Relaxed structures from a DFT study of Cl substituting for Si at the metastable form of the coincidence interface of C54 TiSi2(001) with N-terminated wurtzite AlN(000-1)

They can include metastable forms and reference structures, such as a clean host or a free molecule. Learned potentials proposed many of the starting structures, and made any amorphous part.

A slab (Al36N36Si54Ti27, net moment 5 μB), relaxed in r2SCAN with the first 30 atoms held:
153
Lattice="9.5153 0 0 4.7153 8.2648 0 0 0 36.88" pbc="T T F"
N 11.171 5.067 13.536
N 3.264 2.288 13.556
N 4.846 5.055 13.551
N 8.016 5.071 13.63
N 9.573 7.799 13.648
N 6.41 7.801 13.685
N 6.425 2.31 13.767
N 9.617 2.317 13.761
N 12.746 7.788 13.779
Al 3.284 0.491 14.213
Al 4.761 3.267 14.203
Al 11.278 3.281 14.186
Al 6.401 5.943 14.205
Al 12.765 5.861 14.19
Al 9.617 5.959 14.163
Al 6.406 0.45 14.312
Al 9.639 0.461 14.348
Al 8.016 3.275 14.295
Si 3.304 4.128 16.388
Si 3.281 1.24 16.669
Si 5.774 5.519 16.674
Si 10.285 5.495 16.679
Si 0.882 0.023 16.814
Si 5.889 0.046 16.786
Ti 5.778 2.685 16.751
Ti 10.445 2.698 16.806
Si 8.1 3.957 16.783
Ti 8.064 6.863 16.813
Ti 12.829 6.898 16.798
Si 8.169 1.311 16.921
N 6.452 0.465 6.492
N 11.195 3.221 6.545
N 6.423 5.976 6.532
N 3.28 0.466 6.558
N 9.62 0.463 6.555
N 4.851 3.224 6.575
N 8.023 3.22 6.556
N 9.599 5.976 6.577
N 12.767 5.978 6.564
Al 6.442 2.234 6.878
Al 3.213 2.301 6.873
Al 9.659 2.328 6.883
Al 11.227 5.017 6.867
Al 4.85 5.113 6.864
Al 7.956 5.082 6.881
Al 6.432 7.765 6.864
Al 12.696 7.798 6.856
Al 9.615 7.861 6.865
N 3.291 2.295 8.84
N 6.445 2.317 8.827
N 9.576 2.28 8.83
N 4.831 5.03 8.841
N 8.03 5.03 8.831
N 11.164 5.074 8.845
N 6.387 7.838 8.829
N 9.577 7.799 8.832
N 12.771 7.829 8.832
Al 11.184 3.217 9.218
Al 6.421 5.979 9.225
Al 12.767 5.989 9.245
Al 3.274 0.458 9.284
Al 6.459 0.466 9.268
Al 9.611 0.467 9.348
Al 4.861 3.215 9.316
Al 8.021 3.21 9.341
Al 9.59 5.978 9.311
N 3.275 0.452 11.219
N 4.868 3.209 11.233
N 11.18 3.209 11.188
N 6.433 5.986 11.189
N 9.583 5.984 11.223
N 12.77 5.995 11.202
N 6.459 0.472 11.259
N 9.615 0.471 11.294
N 8.022 3.211 11.283
Al 4.846 5.064 11.648
Al 11.182 5.057 11.628
Al 3.261 2.293 11.656
Al 8.004 5.068 11.701
Al 6.414 7.803 11.735
Al 9.577 7.812 11.709
Al 6.433 2.298 11.765
Al 9.622 2.307 11.766
Al 12.75 7.801 11.763
Si 4.469 3.388 18.814
Ti 11.666 4.774 18.779
Ti 4.54 0.639 18.87
Si 2.23 2.041 18.873
Si 6.929 2.029 18.921
Si 9.27 3.377 18.927
Ti 6.906 4.779 18.888
Si 4.564 6.165 18.872
Si 9.326 6.169 18.887
Si 6.84 7.519 18.906
Si 11.614 7.512 18.917
Ti 9.31 0.637 19.023
Ti 6.937 0.631 21.047
Ti 2.162 0.653 21.033
Si 4.573 2.059 21
Si 2.113 3.393 20.999
Si 6.881 3.383 21.039
Ti 4.535 4.761 21.012
Ti 9.28 4.788 21.042
Si 11.705 6.133 21.004
Si 6.936 6.169 21.044
Si 9.233 7.529 21.026
Si 9.323 2.056 21.077
Si 4.485 7.475 21.078
Si 5.692 1.333 23.127
Ti 10.463 6.822 23.135
Si 0.948 1.316 23.163
Ti 3.348 2.719 23.156
Ti 8.107 2.723 23.185
Si 5.759 4.11 23.156
Si 10.525 4.099 23.152
Si 3.307 5.435 23.16
Si 8.055 5.442 23.181
Ti 5.71 6.828 23.19
Si 8.098 8.234 23.154
Si 12.864 8.227 23.178
Si 10.451 8.241 25.212
Si 3.304 1.325 25.279
Si 8.071 1.333 25.326
Ti 5.715 2.702 25.273
Ti 10.48 2.702 25.283
Si 3.373 4.114 25.338
Si 5.724 5.406 25.325
Si 10.479 5.441 25.298
Ti 12.877 6.827 25.296
Ti 8.082 6.855 25.305
Si 5.693 8.256 25.292
Si 8.127 4.101 25.365
Si 11.595 7.632 27.272
Ti 4.481 0.558 27.381
Si 6.787 1.909 27.412
Si 9.424 3.44 27.401
Si 9.374 6.159 27.429
Si 6.775 7.619 27.442
Ti 9.25 0.655 27.498
Si 2.173 1.94 27.465
Si 4.52 3.295 27.45
Si 4.732 6.171 27.458
Ti 6.959 4.775 27.569
Ti 11.723 4.907 27.559
Si 8.069 2.618 29.185
Si 7.957 6.728 29.316
Si 12.967 6.992 29.299
Si 4.646 2.031 29.537
Si 2.273 3.163 29.548
Ti 4.578 4.622 29.544
Ti 10.418 7.473 29.466
Ti 9.404 4.7 29.573
Si 11.716 5.354 30.39

A slab (Al36ClN36Si53Ti27, net moment 6 μB), relaxed in r2SCAN with the first 30 atoms held:
153
Lattice="9.5153 0 0 4.7153 8.2648 0 0 0 36.88" pbc="T T F"
N 11.171 5.067 13.536
N 3.264 2.288 13.556
N 4.846 5.055 13.551
N 8.016 5.071 13.63
N 9.573 7.799 13.648
N 6.41 7.801 13.685
N 6.425 2.31 13.767
N 9.617 2.317 13.761
N 12.746 7.788 13.779
Al 3.284 0.491 14.213
Al 4.761 3.267 14.203
Al 11.278 3.281 14.186
Al 6.401 5.943 14.205
Al 12.765 5.861 14.19
Al 9.617 5.959 14.163
Al 6.406 0.45 14.312
Al 9.639 0.461 14.348
Al 8.016 3.275 14.295
Si 3.304 4.128 16.388
Si 3.281 1.24 16.669
Si 5.774 5.519 16.674
Si 10.285 5.495 16.679
Si 0.882 0.023 16.814
Si 5.889 0.046 16.786
Ti 5.778 2.685 16.751
Ti 10.445 2.698 16.806
Si 8.1 3.957 16.783
Ti 8.064 6.863 16.813
Ti 12.829 6.898 16.798
Si 8.169 1.311 16.921
Cl 7.962 5.05 3.953
Al 8.013 5.062 6.11
N 6.451 0.469 6.533
N 8.022 3.23 6.526
N 6.424 5.976 6.532
N 9.598 5.98 6.531
N 3.282 0.469 6.56
N 9.618 0.47 6.564
N 4.848 3.221 6.58
N 11.197 3.224 6.574
N 12.764 5.98 6.568
Al 3.22 2.273 6.871
Al 6.449 2.266 6.897
Al 9.643 2.34 6.898
Al 11.22 5.036 6.874
Al 4.799 5.088 6.894
Al 6.457 7.831 6.889
Al 12.712 7.781 6.867
Al 9.573 7.853 6.87
N 6.441 2.305 8.832
N 9.584 2.278 8.837
N 4.856 5.039 8.836
N 11.164 5.066 8.85
N 6.375 7.808 8.829
N 9.599 7.802 8.837
N 12.764 7.84 8.836
N 3.288 2.312 8.851
N 8.008 5.045 8.913
Al 3.281 0.457 9.24
Al 11.185 3.221 9.238
Al 12.764 5.991 9.227
Al 6.458 0.466 9.301
Al 4.864 3.216 9.321
Al 8.019 3.226 9.315
Al 6.436 5.97 9.29
Al 9.579 5.974 9.284
Al 9.61 0.465 9.353
N 3.272 0.451 11.201
N 4.87 3.212 11.235
N 11.178 3.21 11.2
N 6.425 5.99 11.225
N 9.588 5.988 11.221
N 12.773 5.996 11.193
N 6.46 0.473 11.274
N 9.616 0.471 11.296
N 8.022 3.204 11.282
Al 3.26 2.29 11.648
Al 11.181 5.061 11.622
Al 4.841 5.065 11.658
Al 8.01 5.065 11.683
Al 6.416 7.809 11.74
Al 9.573 7.811 11.701
Al 6.436 2.301 11.767
Al 9.619 2.307 11.764
Al 12.752 7.798 11.764
Si 4.469 3.388 18.815
Ti 11.666 4.774 18.779
Ti 4.54 0.639 18.871
Si 2.231 2.041 18.875
Si 6.929 2.029 18.921
Si 9.271 3.378 18.926
Ti 6.906 4.779 18.888
Si 4.564 6.167 18.871
Si 9.326 6.17 18.888
Si 6.84 7.52 18.907
Si 11.613 7.512 18.917
Ti 9.311 0.638 19.021
Ti 6.935 0.633 21.045
Ti 2.163 0.652 21.036
Si 4.573 2.061 21
Si 2.115 3.393 21
Si 6.881 3.383 21.038
Ti 4.535 4.762 21.011
Ti 9.282 4.787 21.041
Si 11.704 6.135 21.006
Si 6.941 6.17 21.043
Si 9.232 7.527 21.032
Si 9.32 2.058 21.077
Si 4.483 7.476 21.075
Si 5.685 1.327 23.126
Ti 10.469 6.824 23.145
Si 0.946 1.328 23.162
Ti 3.351 2.718 23.161
Ti 8.106 2.726 23.186
Si 5.762 4.116 23.15
Si 10.533 4.103 23.158
Si 3.306 5.431 23.16
Si 8.06 5.44 23.183
Ti 5.71 6.834 23.181
Si 8.103 8.241 23.161
Si 12.862 8.232 23.171
Si 10.45 8.245 25.226
Si 3.303 1.342 25.324
Si 8.076 1.338 25.324
Ti 5.74 2.703 25.259
Ti 10.493 2.707 25.298
Si 5.732 5.424 25.31
Si 10.498 5.434 25.322
Ti 8.088 6.849 25.297
Ti 12.871 6.837 25.286
Si 5.69 8.262 25.273
Si 3.372 4.106 25.355
Si 8.153 4.101 25.367
Si 11.595 7.616 27.297
Ti 4.486 0.573 27.408
Si 6.828 1.899 27.407
Si 4.663 3.415 27.382
Si 4.696 6.199 27.425
Si 9.363 6.172 27.42
Si 6.773 7.636 27.408
Ti 9.248 0.654 27.496
Si 2.12 1.892 27.49
Si 9.464 3.431 27.452
Ti 6.97 4.804 27.549
Ti 11.73 4.868 27.627
Si 3.647 2.412 29.228
Si 8.07 2.651 29.197
Si 7.925 6.798 29.297
Si 12.953 7.015 29.343
Ti 4.635 4.73 29.502
Ti 10.413 7.363 29.465
Ti 9.35 4.789 29.562
Si 11.77 5.242 30.292

A slab (Al36N36Si54Ti27, net moment 5 μB), relaxed in r2SCAN with the first 30 atoms held:
153
Lattice="9.5153 0 0 4.7153 8.2648 0 0 0 36.88" pbc="T T F"
N 11.171 5.067 13.536
N 3.264 2.288 13.556
N 4.846 5.055 13.551
N 8.016 5.071 13.63
N 9.573 7.799 13.648
N 6.41 7.801 13.685
N 6.425 2.31 13.767
N 9.617 2.317 13.761
N 12.746 7.788 13.779
Al 3.284 0.491 14.213
Al 4.761 3.267 14.203
Al 11.278 3.281 14.186
Al 6.401 5.943 14.205
Al 12.765 5.861 14.19
Al 9.617 5.959 14.163
Al 6.406 0.45 14.312
Al 9.639 0.461 14.348
Al 8.016 3.275 14.295
Si 3.304 4.128 16.388
Si 3.281 1.24 16.669
Si 5.774 5.519 16.674
Si 10.285 5.495 16.679
Si 0.882 0.023 16.814
Si 5.889 0.046 16.786
Ti 5.778 2.685 16.751
Ti 10.445 2.698 16.806
Si 8.1 3.957 16.783
Ti 8.064 6.863 16.813
Ti 12.829 6.898 16.798
Si 8.169 1.311 16.921
N 3.279 0.467 6.53
N 8.025 3.222 6.501
N 12.767 5.977 6.547
N 6.453 0.467 6.555
N 9.625 0.472 6.556
N 4.849 3.221 6.576
N 11.194 3.221 6.564
N 6.425 5.976 6.559
N 9.597 5.973 6.578
Al 3.225 2.26 6.866
Al 6.496 2.332 6.88
Al 9.592 2.357 6.859
Al 7.979 5.006 6.864
Al 11.238 5.039 6.869
Al 4.817 5.105 6.871
Al 6.461 7.809 6.862
Al 9.531 7.844 6.882
Al 12.756 7.755 6.883
N 3.281 2.315 8.842
N 6.425 2.283 8.828
N 9.604 2.274 8.834
N 4.851 5.032 8.841
N 8.019 5.063 8.835
N 11.156 5.059 8.846
N 6.374 7.818 8.83
N 9.612 7.805 8.83
N 12.752 7.85 8.829
Al 3.274 0.463 9.231
Al 12.764 5.986 9.218
Al 6.458 0.47 9.345
Al 9.615 0.472 9.348
Al 4.858 3.212 9.316
Al 8.025 3.212 9.264
Al 11.183 3.213 9.251
Al 6.425 5.982 9.272
Al 9.59 5.978 9.312
N 3.276 0.451 11.196
N 4.869 3.21 11.234
N 11.181 3.212 11.206
N 6.431 5.987 11.211
N 9.585 5.987 11.224
N 12.77 5.998 11.188
N 6.461 0.471 11.289
N 9.614 0.469 11.295
N 8.021 3.211 11.253
Al 11.184 5.06 11.629
Al 3.262 2.289 11.653
Al 4.843 5.064 11.65
Al 8.007 5.061 11.694
Al 6.417 7.807 11.733
Al 9.57 7.812 11.714
Al 6.439 2.308 11.765
Al 9.615 2.31 11.755
Al 12.756 7.797 11.775
Si 4.47 3.388 18.814
Ti 11.666 4.774 18.779
Ti 4.54 0.64 18.869
Si 2.23 2.041 18.873
Si 6.93 2.03 18.921
Si 9.27 3.378 18.927
Ti 6.906 4.779 18.888
Si 4.564 6.165 18.871
Si 9.326 6.17 18.887
Si 6.841 7.52 18.906
Si 11.614 7.512 18.918
Ti 9.311 0.637 19.023
Ti 6.938 0.632 21.047
Ti 2.163 0.653 21.033
Si 4.574 2.059 21
Si 2.114 3.394 20.999
Si 6.882 3.384 21.04
Ti 4.536 4.761 21.012
Ti 9.281 4.789 21.042
Si 11.706 6.133 21.004
Si 6.937 6.17 21.044
Si 9.233 7.529 21.026
Si 9.323 2.057 21.078
Si 4.486 7.475 21.078
Si 5.693 1.334 23.127
Ti 10.464 6.823 23.135
Si 0.949 1.317 23.164
Ti 3.349 2.72 23.156
Ti 8.108 2.724 23.186
Si 5.761 4.111 23.157
Si 10.527 4.1 23.152
Si 3.308 5.435 23.16
Si 8.056 5.443 23.181
Ti 5.711 6.828 23.19
Si 8.099 8.235 23.153
Si 12.865 8.228 23.178
Si 10.453 8.242 25.211
Si 3.306 1.326 25.279
Si 8.072 1.333 25.327
Ti 5.718 2.703 25.274
Ti 10.482 2.703 25.284
Si 3.374 4.114 25.339
Si 5.725 5.407 25.326
Si 10.48 5.443 25.297
Ti 12.879 6.828 25.296
Ti 8.083 6.856 25.304
Si 5.695 8.257 25.292
Si 8.129 4.103 25.364
Si 11.598 7.634 27.271
Ti 4.484 0.561 27.38
Si 6.79 1.911 27.413
Si 9.425 3.441 27.402
Si 9.376 6.161 27.429
Si 6.777 7.621 27.441
Ti 9.252 0.657 27.498
Si 2.175 1.941 27.465
Si 4.521 3.296 27.451
Si 4.734 6.173 27.459
Ti 6.961 4.776 27.57
Ti 11.725 4.908 27.558
Si 8.072 2.62 29.188
Si 7.962 6.734 29.315
Si 12.97 6.995 29.299
Si 4.643 2.031 29.54
Si 2.274 3.166 29.549
Ti 4.577 4.622 29.545
Ti 10.422 7.479 29.465
Ti 9.405 4.704 29.573
Si 11.717 5.358 30.388
